Relaxed crystal structures

Ni37O40 (I4/mmm), relaxed in r2SCAN+U:
{"group": "I4/mmm", "cell": {"a": 5.89, "c": 41.573}, "sites": [["Ni", "4c", 0, 0.5, 0], ["Ni", "4e", 0, 0, 0.1999], ["Ni", "4e", 0, 0, 0.3003], ["Ni", "8f", 0.25, 0.25, 0.25], ["Ni", "8g", 0, 0.5, 0.0995], ["Ni", "8g", 0, 0.5, 0.1995], ["Ni", "16m", 0.2446, 0.2446, 0.1488], ["Ni", "16m", 0.2497, 0.2497, 0.0498], ["Ni", "2a", 0, 0, 0], ["Ni", "4e", 0, 0, 0.4003], ["O", "4d", 0, 0.5, 0.25], ["O", "4e", 0, 0, 0.0451], ["O", "4e", 0, 0, 0.1518], ["O", "4e", 0, 0, 0.2502], ["O", "4e", 0, 0, 0.3538], ["O", "4e", 0, 0, 0.4452], ["O", "8g", 0, 0.5, 0.0497], ["O", "8g", 0, 0.5, 0.1492], ["O", "8h", 0.2254, 0.2254, 0], ["O", "16m", 0.2251, 0.2251, 0.4006], ["O", "16m", 0.2476, 0.2476, 0.3005]]}
